Relaxed structures from a DFT study of interstitial Cu at the threading mixed (a+c) dislocation in GaN (P63mc)

They can include metastable forms and reference structures, such as a clean host or a free molecule. Learned potentials proposed many of the starting structures, and made any amorphous part.

The defect in the dipole's cell (CuGa336N336, net moment 1 μB), relaxed in r2SCAN:
673
Lattice="19.2073 -19.3712 2.4399 18.9034 19.3712 -3.2153 0 0 10.3674" pbc="T T T"
N 21.719 9.214 -1.763
N 16.964 12.004 -1.82
N 23.353 11.992 -1.775
N 20.188 11.982 -1.727
N 15.555 14.873 -1.708
N 18.786 14.765 -1.607
N 21.957 14.759 -1.606
Ga 28.046 7.445 -1.506
Ga 13.675 10.179 -1.546
Ga 15.298 7.297 -1.374
Ga 26.458 10.159 -1.365
N 20.664 17.538 -1.391
N 17.498 17.583 -1.372
Ga 16.901 10.122 -1.251
Ga 15.355 12.974 -1.259
Ga 24.917 7.422 -1.199
Ga 23.31 10.155 -1.167
Ga 24.953 12.913 -1.17
Ga 26.62 4.715 -1.133
Ga 18.551 7.352 -1.132
Ga 21.761 7.387 -1.08
Ga 20.127 10.13 -1.128
Ga 18.599 12.897 -1.083
Ga 21.796 12.904 -1.062
Ga 20.331 4.615 -0.916
Ga 23.506 4.65 -0.945
Ga 17.242 15.708 -0.926
Ga 20.41 15.674 -0.895
Ga 28.588 2.083 -0.808
Ga 25.437 1.925 -0.718
Ga 19.127 18.46 -0.662
Ga 35.347 0.972 -0.586
Ga 32.203 1.24 -0.587
Ga 19.13 1.827 -0.633
Ga 22.285 1.87 -0.649
Ga 30.292 -0.531 -0.497
Ga 24.172 -0.881 -0.362
Ga 27.281 -0.77 -0.396
N 32.574 4.778 -0.366
N 7.088 4.642 -0.274
Ga 12.852 0.542 -0.125
Ga 34.172 3.775 -0.097
N 10.361 4.579 -0.108
N 8.865 7.398 -0.066
Ga 9.891 0.844 0.039
Ga 3.585 0.921 0.076
Ga 6.746 0.914 0.054
N 10.529 10.214 0.09
N 12.125 7.327 0.223
Ga 16.777 -3.799 0.309
Ga 5.454 3.698 0.275
Ga 8.662 3.667 0.338
N 29.557 4.799 0.265
N 13.726 4.409 0.41
N 27.984 7.469 0.434
N 13.747 10.164 0.428
Ga 7.214 6.472 0.454
Ga 11.933 3.578 0.562
Ga 10.432 6.418 0.641
N 15.337 7.279 0.599
N 26.414 10.181 0.579
Ga 31.202 -6.31 0.688
N 12.203 -4.776 0.727
Ga 31.192 4.082 0.718
N 24.896 7.417 0.747
N 16.935 10.116 0.715
N 15.428 12.976 0.715
Ga 15.394 -6.59 0.83
N 26.594 4.692 0.809
N 18.572 7.328 0.831
N 20.129 10.131 0.829
N 23.289 10.164 0.783
N 24.91 12.945 0.779
N 10.647 -7.441 0.888
N 17.127 4.505 0.926
Ga 29.61 6.604 0.885
N 21.764 7.374 0.874
Ga 12.089 9.209 0.866
N 18.608 12.915 0.877
N 21.774 12.927 0.891
N 20.358 4.582 1.044
N 23.517 4.627 1.006
Ga 13.678 6.291 1.024
N 17.276 15.738 1.035
Ga 13.845 -9.274 1.074
N 33.566 -1.591 1.094
N 28.645 2.014 1.143
Ga 28.025 9.271 1.065
Ga 13.751 12.017 1.095
N 20.394 15.71 1.06
N 7.56 -7.391 1.245
Ga 13.843 -4.063 1.186
N 25.47 1.893 1.24
Ga 15.294 9.162 1.205
Ga 12.278 -6.587 1.337
N 9.235 -4.669 1.275
N 32.248 1.336 1.35
N 16.005 1.641 1.347
N 19.157 1.782 1.326
N 22.316 1.838 1.308
Ga 26.506 6.533 1.313
Ga 24.889 9.246 1.348
N 19.095 18.503 1.292
N 30.297 -0.517 1.424
N 35.389 1.06 1.371
Ga 28.196 3.841 1.399
Ga 16.958 6.397 1.41
Ga 18.526 9.192 1.423
Ga 16.974 11.964 1.392
Ga 10.697 -9.244 1.503
N 6.18 -4.61 1.512
Cu 31.012 -3.684 1.545
N 27.296 -0.788 1.549
Ga 23.374 6.481 1.52
Ga 21.729 9.221 1.468
Ga 20.188 11.967 1.5
Ga 23.361 11.987 1.459
Ga 33.368 -3.43 1.569
N 11.208 -1.986 1.566
N 21.055 -0.962 1.64
N 24.2 -0.915 1.592
Ga 15.597 3.514 1.582
Ga 20.194 6.448 1.553
Ga 18.806 14.738 1.627
Ga 21.955 14.742 1.627
Ga 15.685 14.769 1.566
N 8.073 -1.85 1.695
N 14.758 -1.364 1.7
N 17.887 -1.055 1.712
Ga 18.805 3.653 1.74
Ga 25.129 3.745 1.671
Ga 9.173 -6.507 1.787
N 29.118 -3.389 1.829
N 4.92 -1.832 1.782
Ga 35.21 -0.807 1.821
N 12.833 0.571 1.804
Ga 21.992 3.7 1.76
N 34.147 3.867 1.838
Ga 20.648 17.517 1.84
Ga 10.838 -3.824 1.854
N 22.978 -3.709 1.907
N 26.134 -3.662 1.915
Ga 32.116 -0.588 1.926
Ga 17.496 17.547 1.856
N 19.845 -3.75 2.001
N 3.613 0.945 2.031
N 6.771 0.941 2.008
N 9.906 0.884 1.99
Ga 23.951 0.957 2.019
Ga 27.126 1.075 1.962
Ga 30.368 1.488 2.024
N 23.078 -14.725 2.135
N 24.799 -6.462 2.131
Ga 7.783 -3.709 2.147
Ga 17.661 0.832 2.096
Ga 20.792 0.913 2.062
N 19.908 -14.723 2.209
N 24.831 -11.97 2.249
N 23.264 -9.231 2.246
N 21.609 -6.491 2.168
N 16.757 -3.883 2.245
Ga 14.654 0.579 2.247
Ga 33.86 2.014 2.159
N 5.479 3.721 2.232
N 21.632 -11.984 2.272
N 26.486 -9.198 2.298
N 28.054 -6.383 2.265
Ga 4.66 -3.691 2.278
Ga 25.836 -1.778 2.318
Ga 28.951 -1.576 2.277
N 8.694 3.702 2.3
N 16.786 -14.664 2.404
N 18.476 -11.974 2.439
N 20.089 -9.252 2.353
N 18.465 -6.542 2.362
Ga 19.535 -1.884 2.423
Ga 22.685 -1.837 2.351
Ga 12.881 -1.399 2.406
Ga 9.717 -1.001 2.393
N 7.236 6.489 2.413
Ga 16.382 -2.037 2.526
Ga 3.377 -0.92 2.519
Ga 6.541 -0.928 2.468
N 11.967 3.601 2.521
N 31.066 3.756 2.532
Ga 19.624 -18.449 2.563
N 16.935 -9.261 2.619
Ga 24.605 -4.587 2.619
N 10.469 6.434 2.608
Ga 21.486 -15.683 2.743
N 31.411 -6.317 2.725
Ga 21.457 -4.627 2.665
Ga 27.838 -4.476 2.691
Ga 11.57 1.704 2.719
Ga 8.397 1.821 2.735
Ga 5.229 1.853 2.728
N 15.338 -11.941 2.76
Ga 23.226 -7.376 2.818
N 15.337 -6.563 2.769
Ga 18.371 -4.688 2.846
Ga 2.067 1.852 2.761
N 29.548 6.536 2.824
N 12.128 9.198 2.839
Ga 18.345 -15.677 2.861
Ga 23.227 -12.907 2.856
Ga 21.694 -10.156 2.932
Ga 24.873 -10.124 2.898
Ga 20.079 -7.415 2.938
Ga 26.438 -7.321 2.854
Ga 7.108 4.616 2.948
Ga 32.674 4.68 2.883
Ga 20.066 -12.92 2.951
Ga 28.086 -10.106 3.024
N 13.788 -9.244 3.014
N 13.725 -3.779 3.003
N 13.741 6.299 3.002
N 27.975 9.24 3.005
Ga 18.55 -10.167 3.119
Ga 29.703 -7.252 3.12
Ga 10.366 4.536 3.105
Ga 8.852 7.38 3.149
N 13.762 12.047 3.067
Ga 16.941 -12.891 3.189
N 12.208 -11.898 3.205
Ga 16.964 -7.445 3.231
N 15.324 9.165 3.178
N 12.217 -6.529 3.276
Ga 15.312 -4.725 3.325
N 28.101 3.737 3.34
N 26.452 6.484 3.257
N 24.861 9.229 3.295
Ga 10.49 10.187 3.296
N 10.641 -9.21 3.444
N 16.985 6.378 3.376
Ga 12.085 7.3 3.432
N 18.54 9.19 3.384
N 21.723 9.211 3.421
N 16.988 11.984 3.36
N 23.355 11.991 3.409
Ga 15.414 -10.148 3.451
N 33.468 -3.461 3.506
N 15.54 3.522 3.522
Ga 29.699 4.742 3.513
N 20.186 6.425 3.509
N 23.343 6.447 3.47
N 20.195 11.979 3.457
N 15.582 14.817 3.513
Ga 13.834 -12.806 3.603
Ga 31.8 -4.502 3.569
N 25.07 3.682 3.619
Ga 13.762 4.42 3.645
Ga 13.694 10.152 3.649
N 18.785 14.763 3.587
N 21.958 14.758 3.581
Ga 13.84 -7.449 3.671
N 9.113 -6.465 3.73
N 18.767 3.622 3.698
N 21.946 3.656 3.714
Ga 28.046 7.445 3.678
N 10.742 -3.739 3.789
N 35.189 -0.777 3.771
Ga 15.304 7.287 3.812
Ga 26.459 10.159 3.819
N 20.662 17.535 3.796
N 17.491 17.567 3.815
Ga 12.269 -10.111 3.873
N 32.132 -0.589 3.859
N 27.088 0.981 3.923
Ga 16.913 10.109 3.936
Ga 15.379 12.923 3.941
Ga 12.354 -4.73 3.974
N 17.616 0.79 4.045
N 20.745 0.862 4.015
N 23.9 0.9 3.975
N 30.307 1.339 3.963
Ga 24.919 7.421 3.985
Ga 23.312 10.154 4.018
Ga 24.955 12.913 4.014
Ga 10.715 -7.421 4.133
N 7.719 -3.658 4.092
N 33.86 2.088 4.11
Ga 17.085 4.555 4.141
Ga 26.623 4.712 4.052
Ga 18.556 7.346 4.053
Ga 21.764 7.385 4.105
Ga 20.131 10.127 4.057
Ga 18.605 12.892 4.102
Ga 21.798 12.903 4.123
N 4.615 -3.65 4.228
N 28.986 -1.76 4.244
N 14.617 0.55 4.179
Ga 23.511 4.646 4.24
N 22.648 -1.889 4.306
N 25.82 -1.84 4.275
Ga 33.566 -1.674 4.344
N 12.827 -1.324 4.341
Ga 20.335 4.612 4.269
Ga 17.224 15.695 4.281
Ga 20.405 15.672 4.293
N 19.491 -1.939 4.377
N 6.485 -0.881 4.423
N 9.659 -0.948 4.352
Ga 28.602 2.077 4.38
N 19.654 -18.414 4.519
Ga 7.589 -7.39 4.486
Ga 9.268 -4.694 4.519
N 16.383 -2.115 4.476
N 3.332 -0.877 4.472
Ga 22.295 1.866 4.535
Ga 25.454 1.913 4.47
Ga 19.118 18.453 4.523
N 21.42 -4.667 4.616
N 24.613 -4.623 4.577
Ga 35.376 0.997 4.607
Ga 32.22 1.25 4.596
Ga 15.985 1.716 4.57
Ga 19.135 1.825 4.551
N 21.505 -15.658 4.696
Ga 6.18 -4.626 4.749
N 27.918 -4.546 4.675
Ga 30.338 -0.538 4.675
N 11.507 1.789 4.676
N 2.022 1.892 4.714
N 5.187 1.893 4.683
N 8.358 1.869 4.691
N 18.355 -15.633 4.81
N 23.236 -12.891 4.81
N 23.207 -7.39 4.773
N 26.44 -7.344 4.819
N 18.299 -4.745 4.79
Ga 11.157 -2.073 4.801
Ga 24.205 -0.887 4.823
Ga 27.354 -0.813 4.794
N 32.573 4.779 4.818
N 20.059 -12.9 4.899
N 21.679 -10.153 4.882
N 24.878 -10.123 4.855
N 20.035 -7.434 4.885
Ga 8.045 -1.883 4.923
Ga 14.733 -1.283 4.938
Ga 17.874 -0.994 4.935
Ga 21.044 -0.925 4.867
N 7.088 4.64 4.909
N 28.109 -10.114 4.989
Ga 4.897 -1.853 5.012
N 16.912 -12.864 5.13
N 18.515 -10.166 5.063
N 29.727 -7.296 5.087
Ga 22.986 -3.677 5.135
Ga 26.189 -3.628 5.125
Ga 12.854 0.541 5.058
Ga 34.176 3.784 5.088
N 10.362 4.577 5.076
N 8.862 7.389 5.115
N 16.895 -7.476 5.173
Ga 19.845 -3.71 5.234
Ga 9.893 0.843 5.223
Ga 6.749 0.914 5.238
Ga 18.122 -17.49 5.281
N 15.195 -4.817 5.262
Ga 29.5 -3.569 5.337
Ga 3.591 0.923 5.26
N 10.518 10.188 5.266
Ga 19.965 -14.751 5.444
Ga 23.116 -14.749 5.364
N 15.357 -10.165 5.392
Ga 21.614 -6.464 5.399
Ga 24.791 -6.433 5.357
N 31.4 -4.422 5.416
N 12.124 7.323 5.406
N 13.765 -12.849 5.543
Ga 21.664 -11.99 5.505
Ga 24.841 -11.976 5.475
Ga 23.272 -9.216 5.476
Ga 26.471 -9.192 5.519
Ga 28.023 -6.39 5.476
Ga 16.784 -3.8 5.492
Ga 5.455 3.697 5.459
Ga 8.664 3.666 5.522
N 29.555 4.796 5.451
Ga 16.863 -14.708 5.645
Ga 20.117 -9.241 5.59
N 13.765 -7.484 5.611
Ga 18.489 -6.513 5.603
N 13.73 4.408 5.595
Ga 7.212 6.467 5.637
N 27.983 7.468 5.618
N 13.729 10.175 5.622
Ga 18.528 -11.988 5.678
Ga 11.935 3.577 5.746
N 12.206 -10.141 5.813
Ga 10.432 6.414 5.825
N 15.335 7.285 5.785
N 26.412 10.182 5.763
Ga 16.983 -9.271 5.86
Ga 31.298 -6.351 5.919
N 12.204 -4.776 5.911
Ga 31.191 4.082 5.904
N 24.896 7.416 5.931
N 16.928 10.123 5.901
N 15.386 12.961 5.905
Ga 15.402 -11.977 6.001
Ga 15.396 -6.59 6.014
N 26.596 4.687 5.994
N 18.571 7.331 6.016
N 20.125 10.134 6.013
N 23.287 10.166 5.967
N 24.906 12.946 5.963
N 10.648 -7.441 6.072
N 17.127 4.507 6.111
Ga 29.609 6.602 6.07
N 21.764 7.375 6.058
Ga 12.082 9.204 6.051
N 18.588 12.915 6.061
N 21.765 12.928 6.076
N 20.36 4.582 6.228
N 23.521 4.624 6.19
Ga 13.678 6.292 6.208
Ga 28.024 9.271 6.248
N 17.153 15.724 6.231
N 20.35 15.706 6.247
Ga 13.845 -9.274 6.258
N 33.527 -1.656 6.288
N 28.651 2.002 6.331
Ga 13.693 12.054 6.276
Ga 12.275 -11.937 6.448
N 7.561 -7.391 6.429
Ga 13.845 -4.063 6.368
N 25.484 1.878 6.427
Ga 15.283 9.175 6.389
Ga 12.279 -6.587 6.52
N 9.236 -4.669 6.459
Ga 33.218 -3.545 6.53
N 32.249 1.317 6.537
N 16.006 1.642 6.531
N 19.16 1.783 6.51
N 22.322 1.836 6.492
Ga 26.506 6.53 6.497
Ga 24.887 9.247 6.532
N 19.063 18.494 6.475
N 30.311 -0.551 6.602
N 35.379 1.028 6.564
Ga 28.197 3.831 6.585
Ga 16.956 6.401 6.594
Ga 18.52 9.198 6.606
Ga 16.947 11.979 6.581
Ga 23.354 11.989 6.643
Ga 10.697 -9.244 6.687
N 6.181 -4.61 6.696
N 27.346 -0.847 6.738
Ga 20.193 6.45 6.736
Ga 23.375 6.479 6.703
Ga 21.726 9.223 6.651
Ga 20.174 11.974 6.683
Ga 15.45 14.801 6.675
N 11.208 -1.987 6.75
N 21.062 -0.962 6.823
N 24.218 -0.921 6.776
Ga 15.595 3.516 6.763
Ga 18.732 14.742 6.802
Ga 21.928 14.745 6.809
N 8.073 -1.85 6.879
N 14.76 -1.363 6.884
N 17.891 -1.054 6.895
Ga 18.805 3.654 6.923
Ga 21.993 3.699 6.943
Ga 25.134 3.736 6.853
Ga 9.173 -6.507 6.971
Ga 10.839 -3.824 7.038
N 4.919 -1.832 6.967
Ga 35.18 -0.851 7.007
N 12.833 0.571 6.987
N 34.147 3.859 7.021
Ga 17.451 17.537 7.037
Ga 20.626 17.515 7.021
N 22.997 -3.709 7.088
N 26.182 -3.672 7.077
Ga 32.12 -0.599 7.115
Ga 27.143 1.038 7.137
N 18.079 -17.443 7.234
N 19.853 -3.749 7.184
N 3.612 0.943 7.215
N 6.771 0.94 7.192
N 9.906 0.884 7.174
Ga 20.795 0.913 7.245
Ga 23.956 0.953 7.202
Ga 30.362 1.458 7.205
N 23.08 -14.725 7.318
N 24.802 -6.466 7.315
Ga 7.784 -3.709 7.331
N 29.444 -3.571 7.29
Ga 17.662 0.833 7.279
Ga 33.858 2.006 7.342
N 19.914 -14.717 7.393
N 24.829 -11.973 7.432
N 23.264 -9.23 7.429
N 21.611 -6.49 7.35
N 28.043 -6.432 7.437
N 16.76 -3.882 7.428
Ga 14.654 0.58 7.43
N 5.478 3.719 7.416
N 21.633 -11.982 7.456
N 20.089 -9.25 7.536
N 26.48 -9.209 7.48
N 18.466 -6.541 7.545
Ga 4.659 -3.692 7.463
Ga 22.692 -1.838 7.532
Ga 25.85 -1.79 7.5
Ga 29.011 -1.658 7.452
N 8.694 3.7 7.484
N 16.791 -14.658 7.588
N 18.477 -11.971 7.623
Ga 19.539 -1.883 7.605
Ga 12.882 -1.399 7.589
Ga 9.717 -1.001 7.577
N 7.231 6.482 7.597
Ga 19.638 -18.443 7.748
Ga 16.384 -2.036 7.709
Ga 3.374 -0.922 7.704
Ga 6.54 -0.929 7.652
N 11.968 3.601 7.704
N 31.069 3.755 7.717
N 16.935 -9.26 7.802
Ga 21.465 -4.625 7.846
Ga 24.622 -4.588 7.795
Ga 27.826 -4.53 7.839
N 10.467 6.432 7.791
Ga 21.489 -15.681 7.927
N 15.337 -11.939 7.943
N 31.335 -6.351 7.864
Ga 11.57 1.704 7.902
Ga 2.063 1.848 7.945
Ga 8.397 1.82 7.919
Ga 5.228 1.851 7.913
Ga 18.352 -15.667 8.047
Ga 23.226 -12.908 8.04
Ga 23.225 -7.375 8.002
Ga 26.426 -7.338 8.046
N 15.337 -6.562 7.952
Ga 18.375 -4.686 8.029
N 29.548 6.536 8.007
N 12.116 9.2 8.025
Ga 20.067 -12.917 8.135
Ga 21.694 -10.155 8.116
Ga 24.869 -10.13 8.082
Ga 20.08 -7.413 8.122
Ga 7.106 4.612 8.132
Ga 32.676 4.678 8.066
Ga 28.077 -10.122 8.206
N 13.787 -9.243 8.198
N 13.725 -3.778 8.185
N 13.738 6.302 8.186
N 27.975 9.24 8.189
Ga 18.551 -10.165 8.302
Ga 29.663 -7.296 8.299
Ga 10.366 4.535 8.289
Ga 8.846 7.372 8.334
N 13.701 12.101 8.25
Ga 16.942 -12.886 8.373
N 12.206 -11.899 8.389
Ga 16.964 -7.443 8.414
Ga 31.244 -4.449 8.414
N 26.451 6.486 8.44
N 15.31 9.183 8.36
N 12.216 -6.529 8.46
Ga 15.313 -4.724 8.508
N 33.08 -3.576 8.485
N 28.099 3.741 8.523
N 24.859 9.23 8.478
Ga 10.467 10.173 8.484
Ga 15.414 -10.147 8.635
N 10.64 -9.209 8.628
N 16.98 6.385 8.559
Ga 12.083 7.303 8.616
N 18.531 9.198 8.567
N 15.537 3.524 8.704
Ga 29.7 4.741 8.694
N 20.182 6.429 8.693
N 23.34 6.45 8.653
Ga 13.834 -12.805 8.787
N 25.065 3.688 8.799
Ga 13.76 4.422 8.828
Ga 13.84 -7.448 8.855
N 9.111 -6.464 8.914
N 18.763 3.625 8.881
N 21.941 3.659 8.897
N 10.74 -3.738 8.973
N 35.115 -0.829 8.953
Ga 12.268 -10.111 9.057
N 32.08 -0.603 9.053
N 27.062 0.997 9.095
N 30.287 1.335 9.142
Ga 12.354 -4.729 9.157
N 17.611 0.791 9.228
N 20.736 0.865 9.198
N 23.886 0.904 9.157
Ga 10.713 -7.42 9.316
N 7.713 -3.658 9.276
N 33.844 2.077 9.29
Ga 17.081 4.559 9.323
N 4.599 -3.651 9.413
N 28.89 -1.695 9.391
N 14.615 0.551 9.363
N 22.624 -1.89 9.486
N 25.773 -1.84 9.455
Ga 33.462 -1.76 9.495
N 12.824 -1.323 9.524
N 9.656 -0.948 9.536
N 19.479 -1.939 9.559
N 6.478 -0.881 9.607
N 19.651 -18.421 9.703
Ga 7.586 -7.389 9.67
Ga 9.264 -4.693 9.703
N 24.532 -4.635 9.749
N 16.377 -2.116 9.659
N 3.317 -0.88 9.657
N 21.39 -4.673 9.795
N 27.653 -4.606 9.776
Ga 15.981 1.718 9.753
N 21.503 -15.661 9.88
Ga 6.17 -4.624 9.932
N 11.505 1.789 9.86
N 2.012 1.888 9.898
N 5.182 1.893 9.867
N 8.355 1.869 9.875
N 18.352 -15.643 9.996
N 23.232 -12.895 9.994
N 24.868 -10.133 10.039
N 23.191 -7.4 9.956
N 26.409 -7.365 10.009
N 18.286 -4.748 9.972
Ga 11.155 -2.073 9.984
N 20.056 -12.905 10.084
N 21.674 -10.158 10.066
N 20.027 -7.438 10.069
Ga 8.04 -1.883 10.106
Ga 14.729 -1.283 10.122
Ga 17.867 -0.993 10.118
Ga 21.029 -0.922 10.051
N 18.512 -10.169 10.247
N 28.093 -10.132 10.172
N 30.754 -4.554 10.217
Ga 4.887 -1.853 10.195
N 16.91 -12.868 10.314
N 29.661 -7.343 10.271
Ga 22.941 -3.677 10.32
Ga 26.066 -3.633 10.324
Ga 29.09 -3.47 10.278
N 16.891 -7.478 10.357
N 15.19 -4.817 10.445
Ga 19.827 -3.71 10.418
Ga 18.114 -17.504 10.465
Ga 23.113 -14.753 10.548
Ga 24.769 -6.438 10.54
Ga 19.962 -14.756 10.628
N 15.356 -10.167 10.575
Ga 21.603 -6.466 10.583
N 13.765 -12.85 10.726
Ga 21.661 -11.994 10.689
Ga 24.837 -11.982 10.659
Ga 23.265 -9.222 10.659
Ga 26.46 -9.202 10.704
Ga 27.98 -6.384 10.66
Ga 16.862 -14.712 10.828
Ga 20.113 -9.244 10.774
N 13.763 -7.485 10.795
Ga 18.484 -6.514 10.787
Ga 18.527 -11.991 10.862
N 12.205 -10.142 10.996
Ga 16.982 -9.272 11.044
Ga 15.402 -11.978 11.185
Ga 12.275 -11.938 11.632
N 18.059 -17.46 12.416
